Relaxed structures: Pnna GeAsSe(001) on Pm-3m Ca3BiN(100)

1 cell of GeAsSe(001) on 2 of Ca3BiN(100), with [100] along [001]; the film is strained by −4.2% and −4.3% in the plane and +4.2% along its normal. The learned potential PET-MAD placed the film on the substrate, for up to three pairs of terminations. DFT then relaxed up to 6 Å on each side of the interface, with the rest of the substrate held and the rest of the film rigid, and the same atoms of each slab alone.

The strained slab of Pnna GeAsSe(001) alone (16 As, 16 Ge and 16 Se atoms), relaxed in r2SCAN+rVV10:
48
Lattice="0 4.8769 0 -9.7538 0 0 0 0 35.84" pbc="T T F"
Se -2.615 0.821 6.936
Se -5.659 3.867 6.937
As -8.167 1.462 7.176
As -0.108 3.227 7.175
Ge -4.137 4.783 8.447
Ge -1.696 2.169 8.639
Ge -6.579 2.519 8.639
Ge -9.014 4.783 8.833
As -4.987 1.463 10.105
As -3.287 3.226 10.104
Se -0.785 0.816 10.344
Se -7.488 3.873 10.344
Se -7.498 1.468 13.132
Se -0.775 3.216 13.133
As -3.269 0.78 13.349
As -5.002 3.911 13.347
Ge -9.016 2.336 14.674
Ge -6.583 0.099 14.828
Ge -1.691 4.585 14.83
Ge -4.133 2.347 15.001
As -0.134 0.782 16.33
As -8.152 3.905 16.316
Se -5.647 1.442 16.531
Se -2.623 3.244 16.539
Se -2.624 0.804 19.31
Se -5.649 3.884 19.305
As -8.15 1.469 19.515
As -0.137 3.225 19.518
Ge -4.137 4.779 20.843
Ge -1.689 2.144 21.018
Ge -6.584 2.539 21.007
Ge -9.008 4.782 21.165
As -5.007 1.47 22.493
As -3.271 3.212 22.495
Se -0.769 0.774 22.709
Se -7.498 3.903 22.708
Se -7.491 1.453 25.501
Se -0.783 3.232 25.501
As -3.272 0.779 25.744
As -5.001 3.901 25.74
Ge -9.014 2.341 27.023
Ge -6.585 0.096 27.207
Ge -1.691 4.582 27.211
Ge -4.138 2.34 27.391
As -0.12 0.788 28.684
As -8.159 3.897 28.683
Se -5.65 1.43 28.914
Se -2.625 3.243 28.917

The interface (16 As, 10 Bi, 30 Ca, 16 Ge, 10 N and 16 Se atoms), relaxed in r2SCAN+rVV10:
98
Lattice="0 4.8769 0 -9.7538 0 0 0 0 61.44" pbc="T T F"
Bi -0.25 4.872 6.537
Ca -2.229 2.439 6.569
Ca -7.418 0 8.668
Ca -9.584 2.435 8.708
N -2.609 2.434 8.842
N -7.249 2.434 9.041
Ca -2.311 4.875 9.002
Ca -4.941 2.437 9.186
Ca -7.392 2.436 11.364
Ca -2.379 2.436 11.369
Bi -4.867 4.875 11.376
Bi -0.002 4.875 11.409
Ca -7.315 0 13.805
Ca -2.438 0 13.805
N -7.315 2.438 13.805
Ca -4.877 2.438 13.805
N -2.438 2.438 13.805
Ca 0 2.438 13.805
Bi -4.877 0 16.244
Bi 0 0 16.244
Ca -7.315 2.438 16.244
Ca -2.438 2.438 16.244
Ca -7.315 0 18.682
Ca -2.438 0 18.682
N -7.315 2.438 18.682
Ca -4.877 2.438 18.682
N -2.438 2.438 18.682
Ca 0 2.438 18.682
Bi -4.877 0 21.121
Bi 0 0 21.121
Ca -7.315 2.438 21.121
Ca -2.438 2.438 21.121
Ca -7.315 0 23.559
Ca -2.438 0 23.559
N -7.315 2.438 23.559
Ca -4.877 2.438 23.559
N -2.438 2.438 23.559
Ca 0 2.438 23.559
Ca -7.276 2.435 25.991
Ca -2.472 2.437 25.974
Bi -9.722 4.874 26.028
Bi -4.887 4.874 25.962
N -2.343 2.434 28.254
Ca -0.044 2.434 28.297
Ca -7.195 4.87 28.385
N -7.461 2.43 28.614
Ca -4.685 2.427 28.554
Ca -2.476 4.873 28.552
Bi -4.941 4.85 30.574
Ca -7.047 2.438 30.976
As -3.093 0.602 33.008
Se -0.48 2.956 32.968
Se -7.339 4.829 33.05
As -4.799 2.323 33.198
Ge -8.858 3.932 34.619
Ge -1.524 1.58 34.69
Ge -6.298 1.303 34.785
Ge -3.876 3.938 34.76
As -7.926 2.354 36.209
As -9.68 0.631 36.26
Se -2.292 3.156 36.3
Se -5.351 4.775 36.391
Se -2.373 0.636 39.139
Se -5.404 2.384 39.141
As -9.631 3.079 39.355
As -7.897 4.825 39.356
Ge -3.89 1.504 40.681
Ge -6.32 3.753 40.837
Ge -1.458 4.144 40.835
Ge -8.762 1.515 41.008
As -3.026 3.073 42.323
As -4.763 4.827 42.337
Se -0.522 0.61 42.538
Se -7.252 2.412 42.546
Se -0.524 3.052 45.312
Se -7.253 4.848 45.317
As -3.025 0.637 45.522
As -4.766 2.393 45.525
Ge -8.766 3.946 46.85
Ge -6.317 1.312 47.025
Ge -1.459 1.707 47.014
Ge -3.883 3.95 47.172
As -9.636 0.638 48.5
As -7.899 2.38 48.502
Se -2.373 3.071 48.716
Se -5.398 4.819 48.716
Se -2.366 0.621 51.508
Se -5.411 2.4 51.508
As -9.63 3.069 51.747
As -7.901 4.823 51.751
Ge -3.889 1.509 53.03
Ge -6.32 3.75 53.218
Ge -1.46 4.14 53.214
Ge -8.767 1.508 53.398
As -3.034 3.065 54.69
As -4.749 4.833 54.691
Se -0.525 0.598 54.921
Se -7.254 2.411 54.924
